Relaxed structures: Pnma GdScO3(110) on Cmc21 Si2N2O(100)

1 cell of GdScO3(110) on 2 of Si2N2O(100), with [001] along [010]; the film is strained by +0.7% and −0.8% in the plane and +0.2% along its normal. The learned potential PET-MAD placed the film on the substrate, for up to three pairs of terminations. DFT then relaxed up to 6 Å on each side of the interface, with the rest of the substrate held and the rest of the film rigid, and the same atoms of each slab alone.

The strained slab of Pnma GdScO3(110) alone (16 Gd, 48 O and 16 Sc atoms), relaxed in r2SCAN+rVV10:
80
Lattice="0 5.4893 0 -9.6977 0 0 0 0 32" pbc="T T F"
Gd -2.343 3.171 6.803
O -0.357 2.186 6.901
O -2.138 5.284 6.959
O -4.48 3.86 7.317
Sc -3.921 0.169 7.977
Sc -8.673 2.992 8.016
O -2.787 1.988 8.582
Gd -0.887 0.562 8.71
O -5.569 1.008 8.769
O -7.259 3.972 9.118
O -8.521 1.439 9.172
O -0.413 3.831 9.165
Gd -5.176 3.091 9.322
O -3.167 4.8 9.624
Sc -6.996 0.297 10.077
Sc -2.128 3.112 10.285
O -1.083 1.449 10.823
Gd -8.717 3.002 11.086
O -3.875 2.432 11.154
O -5.565 4.772 11.306
O -6.712 1.991 11.386
O -8.409 5.167 11.579
Gd -3.555 0.268 11.672
O -1.527 4.181 11.916
Sc -0.463 0.357 12.508
Sc -5.312 3.103 12.507
O -9.081 2.056 13.115
Gd -7.109 0.461 13.384
O -2.224 1.053 13.427
O -3.857 4.163 13.627
O -5.094 1.389 13.703
O -6.696 3.821 13.926
Gd -1.844 3.192 13.952
O -9.559 4.782 14.225
Sc -3.638 0.357 14.835
Sc -8.488 3.104 14.833
O -7.413 1.426 15.446
O -0.583 2.388 15.745
Gd -5.436 3.011 15.716
O -3.422 2.041 16.041
O -2.183 4.817 15.968
O -5.054 5.152 16.245
Gd -0.168 0.257 16.285
O -7.897 4.15 16.555
Sc -6.815 0.357 17.163
Sc -1.967 3.103 17.162
O -5.736 2.056 17.77
Gd -3.763 0.461 18.039
O -8.576 1.053 18.082
O -0.512 4.163 18.282
O -1.748 1.389 18.358
Gd -8.196 3.192 18.607
O -3.35 3.821 18.58
O -6.213 4.782 18.88
Sc -0.293 0.357 19.489
Sc -5.142 3.104 19.488
O -4.054 1.429 20.037
Gd -2.042 3.018 20.307
O -6.916 2.389 20.373
O -8.564 4.73 20.575
O -0.062 2.052 20.658
Gd -6.606 0.254 20.869
O -1.708 5.145 20.862
O -4.547 4.192 21.171
Sc -3.482 0.364 21.677
Sc -8.323 3.041 21.895
O -2.426 2.057 22.315
Gd -0.441 0.336 22.675
O -5.234 1.131 22.753
O -6.79 4.175 22.8
O -8.094 1.222 22.861
O -0.047 3.771 23.204
Gd -4.737 3.319 23.262
O -2.855 4.727 23.39
Sc -6.634 0.262 23.934
Sc -1.704 2.913 23.972
O -1.163 1.099 24.635
O -3.505 2.521 24.958
O -5.234 4.963 25.048
Gd -3.283 0.437 25.123

The interface (16 Gd, 40 N, 68 O, 16 Sc and 40 Si atoms), relaxed in r2SCAN+rVV10:
180
Lattice="0 5.4893 0 -9.6977 0 0 0 0 56" pbc="T T F"
O -9.358 1.614 7.426
O -4.509 1.614 7.426
Si -9.64 1.877 8.895
Si -4.791 1.877 8.895
N -6.482 2.065 9.467
N -1.633 2.065 9.467
N -8.938 3.452 9.492
Si -7.298 3.494 9.454
N -4.09 3.452 9.492
Si -2.449 3.494 9.454
N -6.495 4.841 9.985
N -1.646 4.841 9.985
N -8.952 0.736 10.083
N -4.103 0.736 10.083
Si -7.286 0.851 10.386
Si -2.437 0.851 10.386
Si -9.667 4.72 10.394
Si -4.818 4.72 10.394
O -6.991 1.145 11.959
O -2.143 1.145 11.959
O -9.474 4.321 11.959
O -4.625 4.321 11.959
Si -7.274 0.83 13.528
Si -2.425 0.83 13.528
Si -4.85 4.659 13.528
Si -0.001 4.659 13.528
N -8.948 0.682 13.89
N -4.1 0.682 13.89
N -6.524 4.807 13.89
N -1.675 4.807 13.89
N -6.524 2.062 14.467
N -1.675 2.062 14.467
N -8.948 3.427 14.467
N -4.1 3.427 14.467
Si -4.85 1.915 14.829
Si -0.001 1.915 14.829
Si -7.274 3.575 14.829
Si -2.425 3.575 14.829
O -9.443 1.574 16.397
O -4.594 1.574 16.397
O -7.019 3.915 16.397
O -2.17 3.915 16.397
Si -4.85 1.915 17.965
Si -0.001 1.915 17.965
Si -7.274 3.575 17.965
Si -2.425 3.575 17.965
N -6.524 2.062 18.327
N -1.675 2.062 18.327
N -8.948 3.427 18.327
N -4.1 3.427 18.327
N -8.948 0.682 18.904
N -4.1 0.682 18.904
N -6.524 4.807 18.904
N -1.675 4.807 18.904
Si -7.274 0.83 19.266
Si -2.425 0.83 19.266
Si -4.85 4.659 19.266
Si -0.001 4.659 19.266
O -7.019 1.171 20.834
O -2.17 1.171 20.834
O -9.443 4.319 20.834
O -4.594 4.319 20.834
Si -7.274 0.83 22.402
Si -2.425 0.83 22.402
Si -4.85 4.659 22.402
Si -0.001 4.659 22.402
N -8.948 0.682 22.764
N -4.1 0.682 22.764
N -6.524 4.807 22.764
N -1.675 4.807 22.764
N -6.524 2.062 23.341
N -1.675 2.062 23.341
N -8.948 3.427 23.341
N -4.1 3.427 23.341
Si -4.85 1.915 23.703
Si -0.001 1.915 23.703
Si -7.274 3.575 23.703
Si -2.425 3.575 23.703
O -7.021 3.955 25.237
O -4.552 1.614 25.295
O -9.509 1.675 25.308
O -2.109 3.835 25.258
Si -4.749 2.078 26.849
Si -7.162 3.689 26.821
Si -0.026 2.076 26.874
Si -2.38 3.73 26.863
N -4.057 3.634 27.149
N -6.431 2.21 27.223
N -8.855 3.557 27.213
N -1.608 2.278 27.448
N -1.647 5.079 27.546
Si -0.048 4.913 27.631
N -6.394 4.975 27.588
N -8.874 0.836 27.719
N -4.068 0.984 28.016
Si -7.189 0.908 28.07
Si -4.763 4.872 28.147
Si -2.436 1.346 28.732
O -6.987 1.046 29.624
O -4.634 4.52 29.703
O -1.913 0.343 29.936
O -2.777 2.586 29.861
Gd -5.13 2.218 30.312
O -6.922 3.406 30.742
Sc -3.001 4.426 30.99
Sc -7.917 1.747 31.338
O -9.311 0.39 31.772
Gd -1.501 1.591 31.982
O -6.207 1.082 32.12
O -4.45 3.354 32.22
O -3.427 0.524 32.321
O -1.664 3.799 32.397
Gd -6.498 4.384 32.618
O -8.544 2.93 32.877
Sc -9.643 4.586 33.354
Sc -4.774 1.71 33.469
O -1.137 0.677 34.047
Gd -2.97 4.583 34.287
O -7.898 5.244 34.343
O -5.035 0.041 34.648
O -6.21 2.821 34.568
O -3.386 2.43 34.817
Gd -8.287 1.91 34.901
O -0.607 3.473 35.112
Sc -6.494 4.52 35.749
Sc -1.645 1.776 35.75
O -2.724 0.077 36.358
Gd -4.697 1.672 36.626
O -9.582 1.081 36.67
O -6.712 0.745 36.946
O -7.948 3.46 36.87
O -5.11 3.802 37.168
Gd -0.264 4.431 37.195
O -2.247 2.841 37.467
Sc -8.167 1.776 38.077
Sc -3.318 4.519 38.075
O -4.392 0.707 38.688
Gd -6.37 4.612 38.958
O -1.525 5.235 38.988
O -9.623 2.806 39.21
O -8.384 0.092 39.283
Gd -1.94 1.877 39.528
O -6.752 2.47 39.488
O -3.909 3.472 39.797
Sc -4.991 1.776 40.405
Sc -0.141 4.52 40.404
O -6.07 0.077 41.012
O -3.23 1.081 41.324
Gd -8.042 1.672 41.281
O -1.596 3.46 41.524
O -0.36 0.745 41.6
O -8.455 3.802 41.823
Gd -3.609 4.431 41.849
O -5.592 2.841 42.122
Sc -1.815 1.776 42.732
Sc -6.664 4.519 42.73
O -7.768 0.73 43.329
Gd -9.671 4.646 43.578
O -4.882 5.199 43.61
O -3.308 2.809 43.722
O -2.011 0.055 43.943
Gd -5.312 1.844 44.138
O -0.449 2.537 44.247
O -7.267 3.485 44.386
Sc -3.479 4.405 44.95
Sc -8.345 1.897 45.128
O -9.446 0.155 45.684
O -6.598 1.13 45.871
Gd -1.772 1.445 46.008
O -3.776 0.612 46.137
O -4.907 3.356 46.054
O -2.098 3.576 46.417
Gd -6.787 4.503 46.384
O -8.522 3.142 46.873
Sc -0.389 4.385 47.09
Sc -5.102 1.601 47.372
O -1.555 0.218 47.913
Gd -3.568 4.445 48.051
O -5.583 5.278 48.086
O -3.961 2.495 48.627

The strained slab of Pnma GdScO3(110) alone (16 Gd, 48 O and 16 Sc atoms), relaxed in r2SCAN+rVV10:
80
Lattice="0 5.4893 0 -9.6977 0 0 0 0 32" pbc="T T F"
O -4.378 5.195 6.616
Gd -4.721 1.723 7.121
O -2.676 2.533 7.099
O -6.728 2.987 7.28
Sc -3.165 4.342 7.828
Sc -7.881 1.662 8.101
O -9.398 0.377 8.361
O -6.197 0.885 8.824
Gd -1.469 1.752 8.837
O -3.375 0.596 9.141
O -4.465 3.338 9.079
Gd -6.486 4.207 9.22
O -1.649 3.902 9.299
O -8.524 2.896 9.522
Sc -9.611 4.635 10.084
Sc -4.787 1.654 10.261
O -0.984 0.722 10.859
O -7.835 5.239 11.021
Gd -2.945 4.575 11.075
O -6.232 2.806 11.289
O -4.99 0.047 11.481
O -3.362 2.411 11.579
Gd -8.295 1.893 11.651
O -0.542 3.464 11.87
Sc -1.612 1.771 12.511
Sc -6.461 4.514 12.51
O -2.691 0.071 13.118
O -9.549 1.075 13.431
Gd -4.664 1.667 13.387
O -7.915 3.454 13.631
O -6.679 0.739 13.707
O -5.077 3.796 13.929
Gd -0.231 4.425 13.956
O -2.214 2.835 14.228
Sc -8.134 1.77 14.838
Sc -3.285 4.513 14.836
O -4.359 0.701 15.449
Gd -6.337 4.606 15.719
O -1.492 5.229 15.748
O -8.351 0.086 16.044
O -9.59 2.8 15.971
O -6.719 2.465 16.248
Gd -1.907 1.871 16.289
O -3.876 3.467 16.558
Sc -4.958 1.771 17.166
Sc -0.108 4.514 17.165
O -6.037 0.071 17.773
Gd -8.009 1.667 18.042
O -3.197 1.075 18.085
O -1.563 3.454 18.285
O -0.327 0.739 18.361
O -8.422 3.796 18.584
Gd -3.576 4.425 18.61
O -5.559 2.835 18.883
Sc -1.782 1.77 19.493
Sc -6.631 4.513 19.491
O -7.735 0.724 20.09
Gd -9.638 4.641 20.339
O -4.849 5.193 20.371
O -3.275 2.804 20.483
O -1.978 0.05 20.704
Gd -5.279 1.839 20.899
O -0.416 2.531 21.008
O -7.234 3.479 21.146
Sc -3.447 4.399 21.711
Sc -8.312 1.891 21.889
O -9.414 0.149 22.445
O -6.565 1.125 22.632
Gd -1.739 1.439 22.768
O -4.874 3.35 22.815
O -3.743 0.606 22.898
Gd -6.754 4.497 23.145
O -2.065 3.57 23.178
O -8.489 3.136 23.634
Sc -0.356 4.379 23.851
Sc -5.069 1.595 24.133
O -1.522 0.213 24.674
Gd -3.535 4.439 24.812
O -5.55 5.272 24.847
O -3.928 2.489 25.388
